Relaxed crystal structures

Li8CeO6 (R-3), relaxed in r2SCAN:
{"group": "R-3", "cell": {"a": 5.584, "c": 16.079}, "sites": [["Li", "6c", 0, 0, 0.3573], ["Li", "18f", 0.0195, 0.3109, 0.2093], ["Ce", "3a", 0, 0, 0], ["O", "18f", 0.0059, 0.3562, 0.7526]]}

Li6CaCd2O6 (R-3), relaxed in r2SCAN:
{"group": "R-3", "cell": {"a": 5.685, "c": 16.358}, "sites": [["Cd", "6c", 0, 0, 0.3338], ["Li", "18f", 0.0056, 0.3309, 0.2077], ["Ca", "3a", 0, 0, 0], ["O", "18f", 0.0014, 0.335, 0.7538]]}

Li6Ca2MgO6 (R-3), relaxed in r2SCAN:
{"group": "R-3", "cell": {"a": 5.652, "c": 15.937}, "sites": [["Ca", "6c", 0, 0, 0.3332], ["Li", "18f", -0.0085, 0.3337, 0.2066], ["Mg", "3a", 0, 0, 0], ["O", "18f", 0.0154, 0.3492, 0.75]]}

Tl6Si2O7 (R-3), relaxed in LDA:
{"group": "R-3", "cell": {"a": 8.973, "c": 13.365}, "sites": [["Tl", "18f", 0.268, 0.2349, 0.2838], ["Si", "6c", 0, 0, 0.1224], ["O", "3a", 0, 0, 0], ["O", "18f", 0.018, 0.1788, 0.1642]]}
